Relaxed surfaces of MnCo5Ga2 (I4/mmm)

Miller indices refer to the conventional cell with roughly a = 4.1 Å, c = 11.4 Å. A slab's termination, or an adsorbate's site, needn't be the most stable one. Unless it was free, the lattice is the bulk crystal's, which may come from another functional.

A (215) slab (40 Co, 16 Ga and 8 Mn atoms, net moment 88.2 μB), relaxed in r2SCAN with the first 24 atoms held:
64
Lattice="8.5411 0 0 -3.7087 7.6939 0 0 0 25.4418" pbc="T T F"
Co 0 5.365 10.675
Co 2.349 6.035 10.825
Ga 4.76 6.667 11.034
Co -1.382 7.306 11.232
Mn 4.675 0.282 11.382
Co 7.024 0.953 11.532
Ga 0.882 1.592 11.73
Co 3.293 2.223 11.939
Co 5.642 2.894 12.089
Co -0.55 3.564 12.239
Ga 1.86 4.196 12.448
Co 4.259 4.835 12.646
Mn -1.933 5.506 12.796
Co 0.416 6.176 12.946
Ga 2.815 6.815 13.144
Co -3.315 7.447 13.353
Co 2.742 0.423 13.503
Co 5.091 1.094 13.653
Ga 7.502 1.726 13.862
Co 1.36 2.365 14.06
Mn 3.709 3.035 14.21
Co 6.058 3.706 14.36
Ga -0.084 4.345 14.558
Co 2.326 4.976 14.767
Mn 8.502 0.043 7.142
Ga 4.935 1.129 7.449
Co 2.488 0.835 7.522
Co 7.168 2.017 7.762
Co 0.95 2.61 8.012
Co 3.323 3.173 7.998
Ga 5.685 3.937 8.156
Co -0.445 4.516 8.419
Mn 1.943 5.275 8.411
Co 4.305 5.886 8.772
Ga -1.85 6.49 8.811
Co 0.499 7.157 9.101
Co 6.585 0.113 9.172
Co 0.429 0.77 9.412
Ga 2.842 1.455 9.744
Co 5.22 2.09 9.842
Mn -0.961 2.746 9.986
Co 1.405 3.476 10.134
Ga 3.793 4.068 10.315
Co 6.194 4.695 10.546
Co 4.684 5.628 14.945
Co -1.5 6.31 15.058
Ga 0.884 6.954 15.289
Co 3.282 7.535 15.451
Mn 0.8 0.565 15.611
Co 3.142 1.226 15.73
Ga 5.538 1.848 15.86
Co -0.552 2.559 16.342
Co 1.805 3.194 16.348
Co 4.176 3.844 16.51
Ga -2.021 4.521 16.79
Co 0.349 5.1 16.834
Mn 2.723 5.756 17.175
Co 5.131 6.486 17.183
Co 5.071 0.17 17.546
Ga -1.004 7.136 17.465
Co 7.42 0.611 17.561
Co 1.141 1.38 17.803
Ga 3.457 2.122 18.116
Co 5.933 2.493 18.082
